Relaxed structures from a DFT study of these cases:
- RuO4 adsorbed on a full inhibitor layer of pivalic acid (bound by tBuCOOH → C5H9O2* + ½ H2; 3.9 per nm²) on bare TiN(100)
- the reaction RuO4 → RuO3* + O* at a full inhibitor layer of pivalic acid (bound by tBuCOOH → C5H9O2* + ½ H2; 3.9 per nm²) on bare TiN(100)
- the reaction [C5H8O2]H* + RuO4 → [C5H8O2]ORuO2(OH)* at a full inhibitor layer of pivalic acid (bound by tBuCOOH → C5H9O2* + ½ H2; 3.9 per nm²) on bare TiN(100)
- RuO4 adsorbed on a full inhibitor layer of pivalic acid (bound by tBuCOOH → C5H9O2* + ½ H2; 3.9 per nm²), less one molecule per cell, on bare TiN(100)

They can include metastable forms and reference structures, such as a clean host or a free molecule. Learned potentials proposed many of the starting structures, and made any amorphous part.

A slab (C30H54N80O16RuTi80), relaxed in r2SCAN+rVV10 with the first 80 atoms held:
261
Lattice="13.3585 0 0 0 13.3585 0 0 0 25" pbc="T T F"
N 0 0 6
N 6.679 0 6
Ti 4.676 0.668 6
Ti 11.355 0.668 6
N 2.672 1.336 6
N 9.351 1.336 6
Ti 0.668 2.004 6
Ti 7.347 2.004 6
N 5.343 2.672 6
N 12.023 2.672 6
Ti 3.34 3.34 6
Ti 10.019 3.34 6
N 1.336 4.008 6
N 8.015 4.008 6
Ti 6.011 4.676 6
Ti 12.691 4.676 6
N 4.008 5.343 6
N 10.687 5.343 6
Ti 2.004 6.011 6
Ti 8.683 6.011 6
N 0 6.679 6
N 6.679 6.679 6
Ti 4.676 7.347 6
Ti 11.355 7.347 6
N 2.672 8.015 6
N 9.351 8.015 6
Ti 0.668 8.683 6
Ti 7.347 8.683 6
N 5.343 9.351 6
N 12.023 9.351 6
Ti 3.34 10.019 6
Ti 10.019 10.019 6
N 1.336 10.687 6
N 8.015 10.687 6
Ti 6.011 11.355 6
Ti 12.691 11.355 6
N 4.008 12.023 6
N 10.687 12.023 6
Ti 2.004 12.691 6
Ti 8.683 12.691 6
Ti 0 0 8.112
Ti 6.679 0 8.112
N 4.676 0.668 8.112
N 11.355 0.668 8.112
Ti 2.672 1.336 8.112
Ti 9.351 1.336 8.112
N 0.668 2.004 8.112
N 7.347 2.004 8.112
Ti 5.343 2.672 8.112
Ti 12.023 2.672 8.112
N 3.34 3.34 8.112
N 10.019 3.34 8.112
Ti 1.336 4.008 8.112
Ti 8.015 4.008 8.112
N 6.011 4.676 8.112
N 12.691 4.676 8.112
Ti 4.008 5.343 8.112
Ti 10.687 5.343 8.112
N 2.004 6.011 8.112
N 8.683 6.011 8.112
Ti 0 6.679 8.112
Ti 6.679 6.679 8.112
N 4.676 7.347 8.112
N 11.355 7.347 8.112
Ti 2.672 8.015 8.112
Ti 9.351 8.015 8.112
N 0.668 8.683 8.112
N 7.347 8.683 8.112
Ti 5.343 9.351 8.112
Ti 12.023 9.351 8.112
N 3.34 10.019 8.112
N 10.019 10.019 8.112
Ti 1.336 10.687 8.112
Ti 8.015 10.687 8.112
N 6.011 11.355 8.112
N 12.691 11.355 8.112
Ti 4.008 12.023 8.112
Ti 10.687 12.023 8.112
N 2.004 12.691 8.112
N 8.683 12.691 8.112
N 0.002 0.003 10.228
Ti 11.337 0.65 10.207
Ti 4.684 0.688 10.225
Ti 0.706 2.028 10.211
Ti 7.354 2.009 10.246
N 12.024 2.676 10.227
Ti 3.336 3.364 10.242
Ti 9.996 3.354 10.215
N 1.337 4.01 10.222
Ti 6.01 4.674 10.247
Ti 12.716 4.707 10.207
N 4.014 5.34 10.228
N 10.684 5.35 10.249
Ti 8.662 6.001 10.229
N 0 6.682 10.227
Ti 4.654 7.325 10.243
Ti 11.384 7.347 10.218
N 2.672 8.012 10.228
N 9.354 8.019 10.249
Ti 0.679 8.657 10.241
Ti 7.327 8.688 10.226
Ti 3.328 9.987 10.217
Ti 10.019 10.047 10.235
Ti 6.029 11.348 10.221
Ti 12.696 11.328 10.216
N 4.011 12.015 10.242
Ti 2.004 12.686 10.22
Ti 8.674 12.692 10.218
N 6.678 0.003 10.26
N 2.683 1.336 10.259
N 9.347 1.34 10.258
N 5.347 2.675 10.28
N 8.003 4.009 10.281
Ti 1.997 6.008 10.284
N 6.672 6.681 10.284
N 5.336 9.346 10.258
N 12.023 9.348 10.268
N 1.337 10.68 10.267
N 8.019 10.685 10.259
N 10.69 12.023 10.254
N 11.4 0.691 12.243
Ti 12.014 2.666 12.206
Ti 9.352 8.038 12.227
Ti 3.996 12.019 12.222
Ti 0.02 13.35 12.212
N 4.691 0.63 12.304
N 0.666 1.987 12.311
N 3.337 3.322 12.251
N 10.036 3.32 12.279
N 12.648 4.654 12.268
Ti 10.677 5.336 12.35
N 2.021 6.018 12.272
N 8.67 6.053 12.309
N 4.674 7.345 12.258
N 11.333 7.359 12.33
N 0.661 8.686 12.26
N 7.37 8.702 12.321
N 3.333 10.027 12.344
N 5.985 11.339 12.302
N 12.687 11.381 12.287
N 8.695 12.696 12.251
Ti 2.684 1.323 12.384
Ti 9.343 1.339 12.364
N 7.358 1.997 12.393
Ti 5.363 2.626 12.417
Ti 8.035 4.018 12.423
N 6.023 4.674 12.37
Ti 6.682 6.716 12.43
Ti 5.364 9.365 12.377
Ti 12.022 9.378 12.405
N 10.025 10.027 12.378
Ti 1.319 10.7 12.397
Ti 8.018 10.696 12.388
Ti 10.692 12.029 12.359
N 2.007 12.687 12.362
Ti 6.681 13.334 12.385
Ti 1.306 3.976 12.625
Ti 4.062 5.299 12.64
Ti 2.681 8.071 12.639
Ti 13.306 6.678 12.651
Ru 1.836 5.906 14.241
H 12.664 2.505 14.349
O 10.435 5.205 14.317
O 3.786 5.27 14.345
O 9.752 1.11 14.374
O 2.958 1.496 14.379
O 4.955 2.501 14.412
O 1.21 4.003 14.375
O 13.302 6.574 14.395
O 2.558 7.828 14.352
O 5.401 9.057 14.361
O 12.369 9.503 14.402
O 1.005 10.51 14.407
O 7.922 11.051 14.405
O 10.804 12.503 14.384
O 6.858 13.019 14.385
H 0.248 0.456 14.495
O 8.408 4.268 14.454
O 6.359 7.044 14.471
C 10.707 0.357 14.734
C 3.911 2.082 14.987
C 9.398 4.862 14.965
C 5.7 7.998 14.993
C 0.033 9.953 15.003
C 7.481 12.088 14.981
H 11.084 2.955 15.092
C 12.019 2.425 15.236
C 13.11 0.198 15.443
H 12.971 12.482 15.49
C 11.804 0.963 15.618
H 8.629 7.249 15.712
H 10.398 7.153 15.874
H 12.606 2.947 15.992
H 3.361 8.833 16.129
H 0.472 0.505 16.203
H 8.535 0.872 16.309
C 9.447 6.855 16.32
H 1.628 2.566 16.368
C 9.384 5.315 16.417
H 5.255 5.776 16.367
H 3.656 6.493 16.432
H 12.984 7.676 16.416
H 9.801 11.807 16.42
C 3.778 2.222 16.503
H 2.582 4.033 16.526
C 5.276 7.934 16.465
H 1.35 8.036 16.454
C 0.078 9.806 16.526
C 7.676 12.23 16.488
H 6.815 0.839 16.61
H 7.234 5.11 16.592
H 11.544 5.123 16.598
H 4.584 10.014 16.561
H 2.813 0.272 16.658
H 5.042 3.949 16.65
H 11.289 9.507 16.693
H 8.813 10.396 16.721
H 2.12 10.542 16.668
H 5.52 12.013 16.723
H 4.569 0.234 16.845
C 4.673 6.576 16.812
C 4.231 9.007 16.758
C 7.754 0.351 16.856
H 5.915 2.447 16.868
C 2.503 2.996 16.852
C 0.378 8.333 16.85
H 7.246 8.83 16.911
H 11.793 11.187 16.871
C 8.912 11.46 16.937
C 3.671 0.803 17.073
C 11.35 0.888 17.086
C 4.979 2.955 17.081
C 8.135 4.808 17.122
C 12.063 10.157 17.101
H 6.437 10.551 17.055
C 1.155 10.696 17.145
H 0.902 11.752 17.066
H 10.419 1.435 17.239
H 8.139 3.716 17.162
C 10.645 4.849 17.153
C 6.44 11.628 17.159
H 10.638 3.771 17.314
H 9.374 7.291 17.318
C 6.544 8.106 17.324
H 7.064 7.159 17.415
H 11.2 13.216 17.412
H 12.122 1.337 17.714
H 3.935 8.938 17.808
H 7.931 0.451 17.93
H 2.372 2.975 17.937
H 4.659 6.457 17.898
H 0.385 8.216 17.937
H 9.053 11.584 18.014
H 8.097 5.188 18.145
H 10.676 5.334 18.132
H 3.566 0.852 18.159
H 4.867 3.047 18.165
H 12.086 10.042 18.187
H 1.251 10.452 18.206
H 6.444 11.873 18.224
H 6.254 8.437 18.324

A slab (C30H54N80O16RuTi80), relaxed in r2SCAN+rVV10 with the first 80 atoms held:
261
Lattice="13.3585 0 0 0 13.3585 0 0 0 25" pbc="T T F"
N 0 0 6
N 6.679 0 6
Ti 4.676 0.668 6
Ti 11.355 0.668 6
N 2.672 1.336 6
N 9.351 1.336 6
Ti 0.668 2.004 6
Ti 7.347 2.004 6
N 5.343 2.672 6
N 12.023 2.672 6
Ti 3.34 3.34 6
Ti 10.019 3.34 6
N 1.336 4.008 6
N 8.015 4.008 6
Ti 6.011 4.676 6
Ti 12.691 4.676 6
N 4.008 5.343 6
N 10.687 5.343 6
Ti 2.004 6.011 6
Ti 8.683 6.011 6
N 0 6.679 6
N 6.679 6.679 6
Ti 4.676 7.347 6
Ti 11.355 7.347 6
N 2.672 8.015 6
N 9.351 8.015 6
Ti 0.668 8.683 6
Ti 7.347 8.683 6
N 5.343 9.351 6
N 12.023 9.351 6
Ti 3.34 10.019 6
Ti 10.019 10.019 6
N 1.336 10.687 6
N 8.015 10.687 6
Ti 6.011 11.355 6
Ti 12.691 11.355 6
N 4.008 12.023 6
N 10.687 12.023 6
Ti 2.004 12.691 6
Ti 8.683 12.691 6
Ti 0 0 8.112
Ti 6.679 0 8.112
N 4.676 0.668 8.112
N 11.355 0.668 8.112
Ti 2.672 1.336 8.112
Ti 9.351 1.336 8.112
N 0.668 2.004 8.112
N 7.347 2.004 8.112
Ti 5.343 2.672 8.112
Ti 12.023 2.672 8.112
N 3.34 3.34 8.112
N 10.019 3.34 8.112
Ti 1.336 4.008 8.112
Ti 8.015 4.008 8.112
N 6.011 4.676 8.112
N 12.691 4.676 8.112
Ti 4.008 5.343 8.112
Ti 10.687 5.343 8.112
N 2.004 6.011 8.112
N 8.683 6.011 8.112
Ti 0 6.679 8.112
Ti 6.679 6.679 8.112
N 4.676 7.347 8.112
N 11.355 7.347 8.112
Ti 2.672 8.015 8.112
Ti 9.351 8.015 8.112
N 0.668 8.683 8.112
N 7.347 8.683 8.112
Ti 5.343 9.351 8.112
Ti 12.023 9.351 8.112
N 3.34 10.019 8.112
N 10.019 10.019 8.112
Ti 1.336 10.687 8.112
Ti 8.015 10.687 8.112
N 6.011 11.355 8.112
N 12.691 11.355 8.112
Ti 4.008 12.023 8.112
Ti 10.687 12.023 8.112
N 2.004 12.691 8.112
N 8.683 12.691 8.112
N 13.357 0.005 10.235
Ti 4.688 0.687 10.232
Ti 11.339 0.653 10.221
N 2.677 1.33 10.249
Ti 0.692 2.035 10.221
N 12.02 2.677 10.239
Ti 3.323 3.331 10.227
Ti 10.001 3.353 10.232
Ti 6.031 4.65 10.235
Ti 12.701 4.698 10.233
N 4.008 5.342 10.239
Ti 1.963 5.992 10.229
Ti 8.671 5.997 10.223
Ti 11.389 7.332 10.225
Ti 4.696 7.353 10.215
N 2.671 8.006 10.234
N 9.362 8.017 10.242
Ti 0.651 8.675 10.227
Ti 7.338 8.695 10.203
N 5.338 9.357 10.246
Ti 3.326 10.019 10.226
Ti 10.034 10.044 10.228
N 8.024 10.689 10.244
Ti 6.023 11.35 10.218
Ti 12.702 11.333 10.223
N 4.009 12.027 10.239
Ti 1.998 12.692 10.23
Ti 8.673 12.696 10.215
N 6.677 0.002 10.269
N 9.347 1.34 10.266
Ti 7.351 2.001 10.251
N 5.342 2.672 10.28
N 1.332 4.011 10.255
N 8.014 4.001 10.268
N 10.685 5.346 10.272
N -0.001 6.679 10.262
N 6.683 6.676 10.252
N 12.019 9.347 10.259
N 1.336 10.682 10.268
N 10.69 12.024 10.254
Ti 12.021 2.67 12.23
Ti 4.024 5.331 12.227
Ti 2.683 8.031 12.234
Ti 9.359 8.042 12.218
Ti 3.984 12.014 12.226
N 8.684 12.689 12.244
Ti 0.021 13.346 12.229
N 4.688 0.635 12.312
N 11.394 0.688 12.268
N 0.67 2.004 12.324
N 10.031 3.322 12.303
N 3.326 3.366 12.285
N 12.658 4.666 12.309
N 2.032 6.014 12.283
N 8.669 6.05 12.292
N 4.657 7.335 12.272
N 11.344 7.349 12.349
N 0.685 8.661 12.282
N 7.379 8.706 12.258
Ti 5.357 9.375 12.343
N 5.984 11.338 12.296
N 12.691 11.376 12.301
Ti 9.337 1.333 12.379
Ti 2.668 1.35 12.36
N 7.345 1.992 12.398
Ti 5.344 2.647 12.417
Ti 8.009 4.007 12.404
N 6.005 4.678 12.354
Ti 10.657 5.352 12.409
Ti 6.697 6.696 12.35
Ti 12.031 9.355 12.389
N 3.334 10.019 12.352
N 10.025 10.02 12.368
Ti 1.324 10.677 12.407
Ti 8.022 10.683 12.36
Ti 10.687 12.012 12.359
N 2.001 12.684 12.368
Ti 6.679 13.324 12.41
Ti 1.338 4.018 12.616
Ti 13.357 6.682 12.6
O 2.924 1.496 14.35
H 12.628 2.446 14.339
H 2.546 7.344 14.319
O 7.891 10.951 14.337
O 9.661 1.043 14.395
O 4.906 2.536 14.436
O 1.22 4.185 14.395
O 8.28 4.235 14.404
O 10.251 5.287 14.413
O 0.16 6.533 14.377
O 6.512 7.075 14.357
O 5.471 9.047 14.363
O 12.351 9.459 14.4
O 1.01 10.423 14.438
O 10.687 12.421 14.377
O 6.846 12.926 14.445
H 0.276 0.568 14.486
H 3.63 5.447 14.461
C 10.623 0.282 14.715
C 5.535 7.821 14.678
H 3.237 8.958 14.803
C 3.898 2.005 14.986
C 9.199 4.879 14.996
C 0.004 9.903 15.017
C 7.405 11.924 14.985
H 11.026 2.875 15.063
H 5.31 5.273 15.075
C 3.079 7.921 15.092
H 12.931 12.419 15.143
C 11.958 2.338 15.207
C 13.07 0.121 15.321
C 4.334 5.706 15.272
C 4.389 7.225 15.486
C 11.755 0.87 15.555
Ru 0.572 5.329 15.773
H 2.382 7.902 15.922
H 12.509 2.836 16.002
H 3.884 5.22 16.134
H 0.379 0.246 16.175
H 4.675 13.223 16.157
H 7.094 6.096 16.277
H 9.349 7.297 16.297
H 2.923 13.239 16.353
C 3.838 1.848 16.499
H 1.674 2.055 16.474
C 9.026 5.16 16.488
H 12.547 7.823 16.454
C 13.318 9.85 16.548
H 8.812 10.097 16.472
H 11.836 11.454 16.525
H 9.647 11.642 16.518
C 7.49 11.821 16.505
H 7.012 4.361 16.564
O 12.509 4.863 16.594
H 6.422 9.942 16.58
H 5.344 11.337 16.624
C 3.854 0.322 16.71
H 8.235 0.486 16.73
H 5.967 2.256 16.71
H 10.82 6.368 16.654
H 11.164 9.842 16.682
C 7.544 5.274 16.823
O 1.877 5.797 16.79
H 2.096 10.143 16.832
H 9.08 3.045 16.95
C 9.756 6.45 16.859
C 8.78 11.103 16.89
H 1.158 11.633 16.909
H 6.503 0.336 16.973
C 11.321 0.779 17.032
C 2.527 2.417 17.047
H 2.521 3.507 17.016
C 4.663 7.558 16.968
H 0.876 7.904 16.984
C 13.269 8.398 17.034
C 11.992 10.482 16.98
C 6.306 10.954 16.965
H 4.925 3.606 17.133
H 10.664 3.856 17.116
H 4.64 8.638 17.123
C 7.454 13.204 17.143
H 10.401 1.338 17.194
C 5.023 2.522 17.181
C 1.151 10.574 17.167
C 9.592 3.959 17.261
H 5.627 7.177 17.303
H 11.162 13.11 17.355
H 3.874 7.1 17.566
H 12.101 1.221 17.656
H 3.976 0.09 17.77
H 7.433 5.451 17.896
H 9.617 6.651 17.924
H 8.849 11.034 17.978
H 2.411 2.11 18.09
H 12.955 8.389 18.081
H 11.98 10.591 18.067
H 6.294 10.916 18.057
H 5.057 2.233 18.234
H 7.607 13.115 18.221
H 9.4 4.11 18.327
H 1.099 10.486 18.254

A slab (C30H54N80O12Ti80), relaxed in r2SCAN+rVV10 with the first 80 atoms held:
256
Lattice="13.3585 0 0 0 13.3585 0 0 0 25" pbc="T T F"
N 0 0 6
N 6.679 0 6
Ti 4.676 0.668 6
Ti 11.355 0.668 6
N 2.672 1.336 6
N 9.351 1.336 6
Ti 0.668 2.004 6
Ti 7.347 2.004 6
N 5.343 2.672 6
N 12.023 2.672 6
Ti 3.34 3.34 6
Ti 10.019 3.34 6
N 1.336 4.008 6
N 8.015 4.008 6
Ti 6.011 4.676 6
Ti 12.691 4.676 6
N 4.008 5.343 6
N 10.687 5.343 6
Ti 2.004 6.011 6
Ti 8.683 6.011 6
N 0 6.679 6
N 6.679 6.679 6
Ti 4.676 7.347 6
Ti 11.355 7.347 6
N 2.672 8.015 6
N 9.351 8.015 6
Ti 0.668 8.683 6
Ti 7.347 8.683 6
N 5.343 9.351 6
N 12.023 9.351 6
Ti 3.34 10.019 6
Ti 10.019 10.019 6
N 1.336 10.687 6
N 8.015 10.687 6
Ti 6.011 11.355 6
Ti 12.691 11.355 6
N 4.008 12.023 6
N 10.687 12.023 6
Ti 2.004 12.691 6
Ti 8.683 12.691 6
Ti 0 0 8.112
Ti 6.679 0 8.112
N 4.676 0.668 8.112
N 11.355 0.668 8.112
Ti 2.672 1.336 8.112
Ti 9.351 1.336 8.112
N 0.668 2.004 8.112
N 7.347 2.004 8.112
Ti 5.343 2.672 8.112
Ti 12.023 2.672 8.112
N 3.34 3.34 8.112
N 10.019 3.34 8.112
Ti 1.336 4.008 8.112
Ti 8.015 4.008 8.112
N 6.011 4.676 8.112
N 12.691 4.676 8.112
Ti 4.008 5.343 8.112
Ti 10.687 5.343 8.112
N 2.004 6.011 8.112
N 8.683 6.011 8.112
Ti 0 6.679 8.112
Ti 6.679 6.679 8.112
N 4.676 7.347 8.112
N 11.355 7.347 8.112
Ti 2.672 8.015 8.112
Ti 9.351 8.015 8.112
N 0.668 8.683 8.112
N 7.347 8.683 8.112
Ti 5.343 9.351 8.112
Ti 12.023 9.351 8.112
N 3.34 10.019 8.112
N 10.019 10.019 8.112
Ti 1.336 10.687 8.112
Ti 8.015 10.687 8.112
N 6.011 11.355 8.112
N 12.691 11.355 8.112
Ti 4.008 12.023 8.112
Ti 10.687 12.023 8.112
N 2.004 12.691 8.112
N 8.683 12.691 8.112
N 0 0 10.23
Ti 4.686 0.68 10.234
Ti 11.336 0.662 10.216
Ti 0.694 2.004 10.219
N 12.022 2.669 10.23
Ti 3.359 3.312 10.216
Ti 9.998 3.349 10.226
N 1.337 4.008 10.234
Ti 6.029 4.662 10.249
Ti 12.664 4.68 10.218
N 4.014 5.339 10.238
Ti 2.002 6.008 10.222
Ti 8.672 5.996 10.235
N -0.001 6.684 10.236
Ti 11.355 7.349 10.22
Ti 4.703 7.354 10.204
N 2.669 8.013 10.232
N 9.349 8.02 10.243
Ti 0.649 8.709 10.214
Ti 7.337 8.689 10.221
N 12.013 9.352 10.25
Ti 3.333 10.014 10.228
Ti 10.027 10.046 10.232
Ti 6.022 11.345 10.225
Ti 12.693 11.341 10.218
N 4.011 12.021 10.243
Ti 2.006 12.684 10.232
Ti 8.675 12.694 10.218
N 6.678 0 10.268
N 2.68 1.325 10.252
N 9.344 1.34 10.265
Ti 7.347 2.007 10.259
N 5.353 2.67 10.277
N 8.012 4.004 10.279
N 10.679 5.348 10.253
N 6.684 6.676 10.264
N 5.339 9.354 10.251
N 1.337 10.69 10.266
N 8.02 10.687 10.252
N 10.687 12.028 10.258
Ti 0.024 0.003 12.212
Ti 12.037 2.681 12.222
Ti 1.334 4.014 12.217
Ti 4.002 5.341 12.221
Ti 13.351 6.674 12.224
Ti 2.663 8.013 12.21
Ti 9.361 8.029 12.227
Ti 3.987 12.006 12.232
N 4.688 0.633 12.317
N 11.398 0.691 12.263
N 10.04 3.322 12.293
N 3.322 3.366 12.303
N 8.673 6.05 12.317
N 4.643 7.332 12.273
N 11.356 7.35 12.35
N 0.677 8.654 12.305
N 7.368 8.696 12.307
N 5.981 11.331 12.303
N 12.687 11.383 12.29
N 8.692 12.694 12.255
Ti 2.678 1.337 12.367
Ti 9.345 1.336 12.371
N 0.675 2.01 12.35
N 7.351 1.997 12.403
Ti 5.341 2.658 12.408
Ti 8.026 4.02 12.413
N 6.002 4.679 12.377
N 12.699 4.675 12.373
Ti 10.693 5.345 12.365
N 2.002 6.011 12.383
Ti 6.677 6.695 12.374
Ti 5.349 9.349 12.354
Ti 12.021 9.364 12.362
N 3.325 10.007 12.361
N 10.022 10.027 12.368
Ti 1.314 10.672 12.395
Ti 8.019 10.684 12.365
Ti 10.69 12.028 12.361
N 2.002 12.683 12.378
Ti 6.68 13.336 12.391
O 9.709 1.103 14.409
O 2.94 1.49 14.385
H 12.799 2.199 14.45
O 8.411 4.246 14.445
O 10.426 5.231 14.386
O 6.357 6.972 14.425
O 5.35 8.974 14.388
O 12.29 9.481 14.375
O 7.898 10.981 14.368
O 10.763 12.488 14.404
O 6.855 12.967 14.41
O 4.917 2.552 14.472
O 0.954 10.446 14.471
C 10.631 0.325 14.794
H 3.209 6.512 14.864
C 5.57 7.843 14.902
H 0.076 13.299 14.897
C 3.885 2.067 15.009
H 11.228 2.896 14.995
C 9.387 4.825 14.994
C 13.313 9.881 15.003
C 7.421 11.984 14.972
C 12.087 2.291 15.283
H 4.546 5.42 15.307
C 3.906 6.232 15.663
H 3.193 8.897 15.701
C 11.669 0.898 15.772
C 12.888 13.349 15.848
H 8.152 6.941 15.917
H 12.845 7.458 16.008
H 1.228 7.786 15.964
H 12.627 2.826 16.067
H 9.894 7.219 16.083
C 4.74 7.439 16.122
H 12.604 12.332 16.106
H 2.369 3.908 16.242
H 1.526 2.358 16.326
C 3.678 2.179 16.521
C 9.308 5.169 16.48
H 3.308 5.867 16.502
C 9.037 6.687 16.5
C 0.299 8.007 16.491
C 3.803 8.559 16.541
C 13.341 9.518 16.491
H 9.652 11.688 16.512
C 7.496 11.968 16.494
H 2.748 0.212 16.571
H 0.233 0.365 16.595
H 8.265 0.634 16.613
H 7.253 4.488 16.598
H 11.193 9.185 16.57
H 6.336 10.149 16.601
H 8.741 10.194 16.631
H 5.341 11.607 16.585
H 6.525 0.524 16.741
C 2.357 2.932 16.733
H 11.464 5.385 16.662
H 1.989 10.333 16.752
H 4.885 3.95 16.867
H 4.348 9.424 16.916
C 8.76 11.238 16.947
C 7.453 0.037 17.029
H 4.464 0.204 16.999
H 5.787 2.449 16.972
H 6.285 6.208 17.021
C 6.27 11.175 16.964
C 3.533 0.762 17.092
H 10.141 1.659 17.122
C 8.187 4.38 17.145
C 11.964 9.713 17.128
C 11.02 1.016 17.157
C 4.829 2.914 17.197
H 8.423 3.313 17.159
C 10.637 4.911 17.191
H 11.688 10.768 17.168
H 10.844 3.844 17.276
C 5.632 7.032 17.292
H 3.141 8.204 17.333
C 1.031 10.313 17.265
H 0.708 11.346 17.402
H 10.716 0.04 17.539
H 8.888 7.021 17.531
H 0.396 7.649 17.519
H 6.251 7.869 17.625
H 2.19 3.091 17.802
H 11.739 1.449 17.858
H 8.837 11.274 18.036
H 7.531 0.036 18.119
H 5.008 6.718 18.132
H 6.229 11.164 18.057
H 3.279 0.819 18.153
H 8.045 4.715 18.176
H 10.588 5.324 18.202
H 11.983 9.333 18.152
H 4.684 2.908 18.281
H 1.171 9.873 18.255
